Relaxed structures: I4mm Pb2ZrTiO6(110) [perovskite (100)] on F-43m InP(100)

1 cell of Pb2ZrTiO6(110) on 2 of InP(100), with [1-1-1] along [001]; the film is strained by +3.6% and +0.4% in the plane and −1.2% along its normal. The learned potential PET-MAD placed the film on the substrate, for up to three pairs of terminations. DFT then relaxed up to 6 Å on each side of the interface, with the rest of the substrate held and the rest of the film rigid, and the same atoms of each slab alone.

The strained slab of I4mm Pb2ZrTiO6(110) [perovskite (100)] alone (30 O, 10 Pb, 5 Ti and 5 Zr atoms), relaxed in r2SCAN+rVV10:
50
Lattice="4.162 4.162 0 -4.162 4.162 0 0 0 32" pbc="T T F"
O 1.948 2.183 7.064
O -0.033 4.162 7.067
O 4.002 4.233 7.118
Zr -2.033 4.345 7.147
O 2.021 6.213 7.125
Ti 2.146 4.354 7.234
Pb 0.121 2.338 8.646
O 1.949 4.159 9.003
O -2.204 4.174 9.086
Pb 0.218 6.577 9.131
O 1.892 6.327 11.03
O -0.044 8.256 11.028
O 1.987 2.062 11.094
O -0.154 4.215 11.076
Zr 2.124 4.321 11.075
Ti -1.981 4.389 11.072
Pb 0.247 6.576 12.941
O -2.255 4.131 12.96
Pb 0.246 2.413 13.118
O 1.899 4.137 13.1
O 1.886 2.16 15.012
O -0.039 4.099 15.016
O 4.007 4.168 15.014
Zr -2.029 4.324 15.016
Ti 2.161 4.381 15.016
O 1.956 6.229 15.021
Pb 0.247 2.414 16.91
O 1.908 4.131 16.93
O -2.263 4.137 17.07
Pb 0.246 6.575 17.087
O 1.956 2.067 18.991
O -0.155 4.168 18.984
Zr 2.133 4.324 18.986
Ti -2.001 4.381 18.985
O 1.886 6.322 18.982
O -0.039 8.261 18.986
O -2.255 4.134 20.898
Pb 0.197 6.612 20.858
Pb 0.281 2.361 20.982
O 1.899 4.091 21.031
O 1.687 2.095 22.895
O -0.158 8.045 22.851
O -1.988 2.062 23.019
Zr -1.976 4.263 22.983
Ti 2.132 4.383 22.988
O 0.025 4.28 23.079
Pb 0.467 2.373 24.823
O 2.183 3.921 24.818
O -2.583 4.341 24.93
Pb 0.032 6.861 24.855

The interface (16 In, 30 O, 16 P, 10 Pb, 5 Ti and 5 Zr atoms), relaxed in r2SCAN+rVV10:
82
Lattice="4.162 4.162 0 -4.162 4.162 0 0 0 56" pbc="T T F"
In -0.001 0.005 7.175
P 0.001 2.387 7.383
P 0.001 5.946 7.38
In -2.08 6.242 8.935
In 2.078 6.242 8.937
P -2.088 4.161 10.424
P 2.088 4.16 10.424
In 0 0 11.887
In 0 4.162 11.887
P 0 2.081 13.359
P 0 6.243 13.359
In -2.081 2.081 14.83
In 2.081 2.081 14.83
P -2.081 4.162 16.302
P 2.081 4.162 16.302
In 0 0 17.773
In 0 4.162 17.773
P 0 2.081 19.245
P 0 6.243 19.245
In -2.081 2.081 20.716
In 2.081 2.081 20.716
P -2.081 4.162 22.188
P 2.081 4.162 22.188
In 0 0 23.659
In 0 4.162 23.659
P 0.009 2.089 25.117
P -0.006 6.233 25.136
In -2.064 2.105 26.591
In 2.068 2.128 26.619
P -2.349 4.164 28.121
P 2.378 4.197 28.155
In 0.015 4.253 28.741
O -0.237 4.327 30.863
Pb -2.235 2.939 30.965
O 0.035 0.099 31.124
Pb 2.438 2.834 31.084
O 2.096 4.398 32.851
Zr 0.067 4.503 32.918
Ti 0.078 0.492 32.954
O 0.017 2.305 33.026
O -2.186 4.264 32.985
O -0.239 6.491 32.951
Pb 2.408 2.569 34.887
O 4.018 4.287 34.872
Pb -1.866 2.705 35.026
O -0.169 4.4 34.996
Zr 0.048 0.413 36.913
O -0.177 2.403 36.913
O -2.116 4.327 36.909
O 1.953 4.398 36.918
Ti 0.105 4.603 36.912
O -0.107 6.449 36.911
Pb -1.862 2.689 38.807
O -0.144 4.349 38.827
O -0.139 0.179 38.967
Pb 2.299 2.688 38.984
Ti 0.105 0.44 40.882
O -0.107 2.287 40.881
O 2.046 4.327 40.879
O -2.209 4.398 40.887
Zr 0.048 4.575 40.882
O -0.177 6.565 40.883
O -0.144 0.187 42.796
Pb 2.3 2.689 42.777
O -0.139 4.341 42.936
Pb -1.863 2.688 42.954
Zr 0.041 0.4 44.828
O 1.949 4.428 44.805
Ti 0.118 4.628 44.823
O -0.049 6.449 44.807
O -0.196 2.393 44.868
O -2.114 4.326 44.854
Pb -1.859 2.66 46.747
O -0.108 4.401 46.809
O -0.102 0.233 46.894
Pb 2.218 2.567 47.276
Ti 0.089 0.434 48.663
Zr 0.068 4.579 48.747
O -0.028 2.289 48.788
O 2.074 4.403 48.824
O -2.212 4.474 48.792
O -0.103 6.577 48.83

The strained slab of I4mm Pb2ZrTiO6(110) [perovskite (100)] alone (30 O, 10 Pb, 5 Ti and 5 Zr atoms), relaxed in r2SCAN+rVV10:
50
Lattice="4.162 4.162 0 -4.162 4.162 0 0 0 32" pbc="T T F"
O -0.474 4.571 7.077
Pb 2.579 2.58 7.183
Pb -2.011 2.917 7.161
O -4.029 4.127 7.185
O 2.147 4.509 8.92
Ti 0.068 0.438 9.011
O 0.121 2.287 8.976
Zr 0.145 4.482 9.016
O -0.347 6.482 9.108
O -2.208 4.118 9.154
O -0.138 0.138 10.969
Pb 2.415 2.546 11.028
Pb -1.892 2.706 11.139
O -0.168 4.385 11.097
Zr 0.049 0.411 13.015
O -0.176 2.401 13.015
O -2.115 4.326 13.011
O 1.954 4.396 13.02
Ti 0.106 4.601 13.015
O -0.106 6.447 13.014
Pb -1.861 2.687 14.909
O -0.144 4.348 14.929
O -0.138 0.177 15.069
Pb 2.3 2.686 15.086
Ti 0.106 0.439 16.984
O -0.106 2.285 16.983
O 2.047 4.326 16.981
O -2.208 4.396 16.99
Zr 0.048 4.573 16.985
O -0.176 6.563 16.985
O -0.144 0.185 18.899
Pb 2.301 2.687 18.879
O -0.138 4.339 19.039
Pb -1.862 2.686 19.056
Zr 0.042 0.399 20.93
O 1.95 4.426 20.907
Ti 0.119 4.626 20.925
O -0.048 6.447 20.909
O -0.196 2.392 20.97
O -2.113 4.325 20.956
Pb -1.858 2.659 22.85
O -0.108 4.399 22.911
O -0.101 0.231 22.996
Pb 2.218 2.566 23.378
Ti 0.09 0.432 24.766
Zr 0.069 4.578 24.85
O -0.028 2.287 24.89
O 2.075 4.401 24.926
O -2.212 4.472 24.894
O -0.103 6.576 24.932

The interface (16 In, 30 O, 16 P, 10 Pb, 5 Ti and 5 Zr atoms), relaxed in r2SCAN+rVV10:
82
Lattice="4.162 4.162 0 -4.162 4.162 0 0 0 57.6" pbc="T T F"
P 0.004 6.188 7.279
In -1.606 6.25 9.102
In 1.603 6.253 9.112
P -2.086 4.17 10.513
P 2.081 4.167 10.51
In -0.003 0.025 12.009
In -0.002 4.137 12.004
P 0 2.081 13.473
P 0 6.243 13.473
In -2.081 2.081 14.945
In 2.081 2.081 14.945
P -2.081 4.162 16.416
P 2.081 4.162 16.416
In 0 0 17.887
In 0 4.162 17.887
P 0 2.081 19.359
P 0 6.243 19.359
In -2.081 2.081 20.831
In 2.081 2.081 20.831
P -2.081 4.162 22.302
P 2.081 4.162 22.302
In 0 0 23.774
In 0 4.162 23.774
P 0 2.081 25.245
P 0 6.243 25.245
In -2.05 2.088 26.709
In 2.049 2.082 26.748
P -2.076 4.136 28.211
P 2.069 4.197 28.201
In -0.002 4.609 29.693
In -0.013 7.955 29.668
P 0.304 2.086 30.835
Zr -1.423 6.394 32.409
O 0.446 2.088 32.529
O -1.618 4.115 32.503
O 2.532 4.177 32.47
Ti -1.66 2.305 32.55
O 0.618 6.222 32.651
Pb 0.857 4.371 34.297
O -1.493 1.967 34.383
O -1.69 6.215 34.444
Pb -3.415 4.512 34.513
O 0.57 1.982 36.435
Zr -1.427 2.236 36.422
O 2.562 4.103 36.413
O -1.637 4.231 36.399
O 0.461 6.247 36.368
Ti -1.385 6.41 36.388
Pb -3.294 4.469 38.296
O -1.634 6.186 38.315
O -1.642 2.03 38.455
Pb 0.867 4.468 38.473
O 0.466 2.061 40.369
Ti -1.38 2.273 40.371
O -1.585 4.122 40.376
O 2.506 4.215 40.367
O 0.582 6.153 40.371
Zr -1.408 6.378 40.371
O -1.634 2.024 42.285
Pb 0.868 4.469 42.265
Pb -3.295 4.468 42.442
O -1.642 6.191 42.425
O 0.582 1.991 44.341
Zr -1.408 2.216 44.341
O 2.577 4.122 44.346
O -1.656 4.215 44.337
O 0.466 6.223 44.339
Ti -1.38 6.435 44.34
Pb -3.344 4.504 46.213
Pb 0.902 4.416 46.337
O -1.634 6.189 46.254
O -1.642 1.984 46.386
O 0.462 1.776 48.206
Ti -1.409 2.275 48.343
O 2.307 4.15 48.25
Zr -1.356 6.318 48.338
O -1.367 4.116 48.374
O 0.645 6.335 48.434
O -1.359 1.814 50.173
Pb 1.088 4.428 50.178
Pb -3.509 4.753 50.209
O 2.2 2.234 50.285
